Relaxed structures from a DFT study of Al (Fm-3m); in shear on (001) along [100]

They can include metastable forms, forms that only their symmetry keeps from distorting, and reference structures, such as a clean host or a free molecule. Many lattices were held, and may come from another functional.

The crystal (Al), relaxed in r2SCAN with its shear strain held at 1.4% and its other strains free:
{"group": "Immm", "cell": {"a": 2.801, "b": 2.841, "c": 3.987}, "sites": [["Al", "2a", 0, 0, 0]]}

The crystal (Al), relaxed in r2SCAN with its shear strain held at 3.5% and its other strains free:
{"group": "C2/m", "cell": {"a": 3.992, "b": 3.984, "c": 2.775, "beta": 133.96}, "sites": [["Al", "2a", 0, 0, 0]]}

The crystal (Al), relaxed in r2SCAN with its shear strain held at 7% and its other strains free:
{"group": "C2/m", "cell": {"a": 3.998, "b": 3.976, "c": 2.735, "beta": 132.83}, "sites": [["Al", "2a", 0, 0, 0]]}

The crystal (Al), relaxed in r2SCAN with its shear strain held at 10.5% and its other strains free:
{"group": "C2/m", "cell": {"a": 4.011, "b": 3.956, "c": 2.705, "beta": 131.62}, "sites": [["Al", "2a", 0, 0, 0]]}

The crystal (Al), relaxed in r2SCAN with its shear strain held at 14% and its other strains free:
{"group": "C2/m", "cell": {"a": 4.036, "b": 3.919, "c": 2.683, "beta": 130.41}, "sites": [["Al", "2a", 0, 0, 0]]}

The crystal (Al), relaxed in r2SCAN with its shear strain held at 21% and its other strains free:
{"group": "C2/m", "cell": {"a": 4.149, "b": 3.771, "c": 2.672, "beta": 128.29}, "sites": [["Al", "2a", 0, 0, 0]]}

The crystal (Al), relaxed in r2SCAN with its shear strain held at 19.25% and its other strains free:
{"group": "C2/m", "cell": {"a": 4.114, "b": 3.814, "c": 2.672, "beta": 128.77}, "sites": [["Al", "2a", 0, 0, 0]]}

The crystal (Al), relaxed in r2SCAN with its shear strain held at 17.5% and its other strains free:
{"group": "C2/m", "cell": {"a": 4.083, "b": 3.856, "c": 2.673, "beta": 129.28}, "sites": [["Al", "2a", 0, 0, 0]]}

The crystal (Al), relaxed in PBEsol with its shear strain held at 1.4% and its other strains free:
{"group": "Immm", "cell": {"a": 2.82, "b": 2.86, "c": 4.015}, "sites": [["Al", "2a", 0, 0, 0]]}

The crystal (Al), relaxed in PBEsol with its shear strain held at 3.5% and its other strains free:
{"group": "C2/m", "cell": {"a": 4.02, "b": 4.008, "c": 2.795, "beta": 133.95}, "sites": [["Al", "2a", 0, 0, 0]]}

The crystal (Al), relaxed in PBEsol with its shear strain held at 7% and its other strains free:
{"group": "C2/m", "cell": {"a": 4.028, "b": 3.996, "c": 2.756, "beta": 132.83}, "sites": [["Al", "2a", 0, 0, 0]]}

The crystal (Al), relaxed in PBEsol with its shear strain held at 10.5% and its other strains free:
{"group": "C2/m", "cell": {"a": 4.041, "b": 3.973, "c": 2.726, "beta": 131.59}, "sites": [["Al", "2a", 0, 0, 0]]}

The crystal (Al), relaxed in PBEsol with its shear strain held at 14% and its other strains free:
{"group": "C2/m", "cell": {"a": 4.069, "b": 3.931, "c": 2.706, "beta": 130.39}, "sites": [["Al", "2a", 0, 0, 0]]}

The crystal (Al), relaxed in PBEsol with its shear strain held at 21% and its other strains free:
{"group": "C2/m", "cell": {"a": 4.176, "b": 3.787, "c": 2.693, "beta": 128.23}, "sites": [["Al", "2a", 0, 0, 0]]}

The crystal (Al), relaxed in PBEsol with its shear strain held at 19.25% and its other strains free:
{"group": "C2/m", "cell": {"a": 4.144, "b": 3.828, "c": 2.694, "beta": 128.73}, "sites": [["Al", "2a", 0, 0, 0]]}

The crystal (Al), relaxed in PBEsol with its shear strain held at 17.5% and its other strains free:
{"group": "C2/m", "cell": {"a": 4.114, "b": 3.868, "c": 2.696, "beta": 129.25}, "sites": [["Al", "2a", 0, 0, 0]]}

The crystal (Al), relaxed in PBEsol with its shear strain held at 15.75% and its other strains free:
{"group": "C2/m", "cell": {"a": 4.089, "b": 3.903, "c": 2.7, "beta": 129.8}, "sites": [["Al", "2a", 0, 0, 0]]}

The crystal (Al), relaxed in RPBE with its shear strain held at 1.4% and its other strains free:
{"group": "Immm", "cell": {"a": 2.853, "b": 2.893, "c": 4.061}, "sites": [["Al", "2a", 0, 0, 0]]}

The crystal (Al), relaxed in RPBE with its shear strain held at 3.5% and its other strains free:
{"group": "C2/m", "cell": {"a": 4.067, "b": 4.054, "c": 2.827, "beta": 133.96}, "sites": [["Al", "2a", 0, 0, 0]]}

The crystal (Al), relaxed in RPBE with its shear strain held at 7% and its other strains free:
{"group": "C2/m", "cell": {"a": 4.075, "b": 4.042, "c": 2.788, "beta": 132.83}, "sites": [["Al", "2a", 0, 0, 0]]}

The crystal (Al), relaxed in RPBE with its shear strain held at 10.5% and its other strains free:
{"group": "C2/m", "cell": {"a": 4.09, "b": 4.019, "c": 2.758, "beta": 131.62}, "sites": [["Al", "2a", 0, 0, 0]]}

The crystal (Al), relaxed in RPBE with its shear strain held at 14% and its other strains free:
{"group": "C2/m", "cell": {"a": 4.115, "b": 3.979, "c": 2.737, "beta": 130.39}, "sites": [["Al", "2a", 0, 0, 0]]}

The crystal (Al), relaxed in RPBE with its shear strain held at 21% and its other strains free:
{"group": "C2/m", "cell": {"a": 4.218, "b": 3.842, "c": 2.721, "beta": 128.19}, "sites": [["Al", "2a", 0, 0, 0]]}

The crystal (Al), relaxed in RPBE with its shear strain held at 17.5% and its other strains free:
{"group": "C2/m", "cell": {"a": 4.159, "b": 3.919, "c": 2.725, "beta": 129.24}, "sites": [["Al", "2a", 0, 0, 0]]}
